Relaxed structures from a DFT study of the gas-phase silylation YCl3 + SiH4 → Y(SiH3)Cl2 + HCl

They can include metastable forms and fragments. Learned potentials proposed many of the starting structures.

The reactants' complex (3 Cl, 4 H, 1 Si and 1 Y atoms, singlet), relaxed in ωB97X-D3(BJ):
9
pbc="F F F"
Y 0.759 0.944 -1.017
Cl 1.088 3.103 0.076
Cl 2.766 -0.247 -1.737
Cl -1.364 0.492 -2.153
Si -0.694 -0.892 0.984
H -0.227 -1.382 2.297
H -2.041 -1.346 0.608
H 0.323 -1.28 -0.05
H -0.609 0.608 0.992
